Relaxed structures from a DFT study of gaseous Ga(OiPr); name: isopropoxogallium

They can include metastable forms and fragments. An ion may have rearranged or come apart. Learned potentials proposed many of the starting structures.

The neutral form of Ga(OiPr) (3 C, 1 Ga, 7 H and 1 O atoms, singlet), relaxed in ωB97X-D3(BJ):
12
pbc="F F F"
Ga -1.434 2.492 -0.814
C 0.563 -0.629 -1.069
C -0.468 -0.275 -0.002
C 0.196 0.16 1.3
O -1.333 0.729 -0.477
H 1.207 0.234 -1.268
H 1.193 -1.462 -0.745
H 0.063 -0.909 -1.998
H -1.079 -1.165 0.199
H -0.561 0.431 2.039
H 0.836 1.031 1.121
H 0.817 -0.64 1.714

The cation of Ga(OiPr) (3 C, 1 Ga, 7 H and 1 O atoms, charge +1, doublet), relaxed in ωB97X-D3(BJ):
12
pbc="F F F"
Ga -0.957 2.296 -0.848
C 0.51 -0.574 -1.098
C -0.472 -0.3 0.025
C 0.164 0.175 1.318
O -1.493 0.607 -0.402
H 1.099 0.334 -1.302
H 1.215 -1.358 -0.815
H -0.006 -0.877 -2.01
H -1.074 -1.206 0.22
H -0.591 0.39 2.075
H 0.751 1.087 1.127
H 0.853 -0.575 1.71
